Relaxed surfaces of CsK2HoP2O8 (P-3m1)

Miller indices refer to the conventional cell with roughly a = 5.7 Å, c = 8.1 Å. A slab's termination, or an adsorbate's site, needn't be the most stable one. Unless it was free, the lattice is the bulk crystal's, which may come from another functional.

A (0001) slab (4 Cs, 4 Ho, 8 K, 32 O and 8 P atoms), relaxed in r2SCAN:
56
Lattice="5.6523 0 0 0 9.7901 0 0 0 32.2779" pbc="T T F"
Cs 0 0.001 8.251
O 2.826 1.225 8.897
O 0 6.945 8.875
P 0 6.635 10.344
P 2.826 1.56 10.373
K 0 3.35 10.476
K 2.826 8.133 10.606
O 2.826 3.077 10.684
O 1.247 5.828 10.799
O 4.406 5.828 10.799
O 1.561 0.942 11.041
O 4.091 0.942 11.041
O 0 7.979 11.139
Ho 2.826 4.892 12.009
Ho 0 0.026 12.314
O 1.258 3.957 13.313
O 4.394 3.957 13.313
O 2.826 6.736 13.32
O 0 1.808 13.641
O 1.575 8.906 13.581
O 4.077 8.906 13.581
P 0 3.322 13.97
P 2.826 8.115 14.049
K 2.826 1.631 14.132
K 0 6.534 14.073
O 0 3.546 15.467
O 2.826 7.939 15.545
Cs 2.826 4.936 16.039
Cs 0 9.749 16.238
O 0 6.747 16.733
O 2.826 1.349 16.811
K 0 3.264 18.146
P 0 6.571 18.229
K 2.826 8.151 18.205
P 2.826 1.573 18.308
O 2.826 3.087 18.637
O 1.251 5.779 18.697
O 4.402 5.779 18.697
O 1.568 0.938 18.965
O 4.084 0.938 18.965
O 0 7.949 18.958
Ho 2.826 4.869 19.964
Ho 0 0.003 20.269
O 2.826 6.706 21.139
O 1.265 3.953 21.237
O 4.387 3.953 21.237
O 1.579 8.857 21.479
O 4.073 8.857 21.479
O 0 1.818 21.594
K 0 6.552 21.672
K 2.826 1.545 21.802
P 0 3.335 21.904
P 2.826 8.05 21.934
O 0 3.67 23.381
O 2.826 7.74 23.403
Cs 2.826 4.894 24.026

A (0001) slab (2 Cs, 2 Ho, 4 K, 16 O and 4 P atoms), relaxed in r2SCAN with the first 13 atoms held:
28
Lattice="5.6523 0 0 -2.8262 4.895 0 0 0 31.6544" pbc="T T F"
O 0 1.811 13.454
O -1.258 3.99 13.454
O 1.258 3.99 13.454
P 0 3.263 14.004
K 2.826 1.632 14.112
O 0 3.263 15.515
Cs 0 0 16.139
O 2.826 1.632 16.762
K 0 3.263 18.166
P 2.826 1.632 18.274
O 1.568 0.905 18.823
O 4.084 0.905 18.823
O 2.826 3.084 18.823
Cs 0 0 8.183
O 2.826 1.632 8.791
P 2.826 1.632 10.308
K 0 3.263 10.845
O 1.564 0.903 10.859
O 4.088 0.903 10.859
O 2.826 3.089 10.859
Ho 0 0 12.233
Ho 0 0 20.222
O 0 1.819 21.392
O -1.251 3.986 21.392
O 1.251 3.986 21.392
P 0 3.263 21.946
K 2.826 1.632 22.811
O 0 3.263 23.452
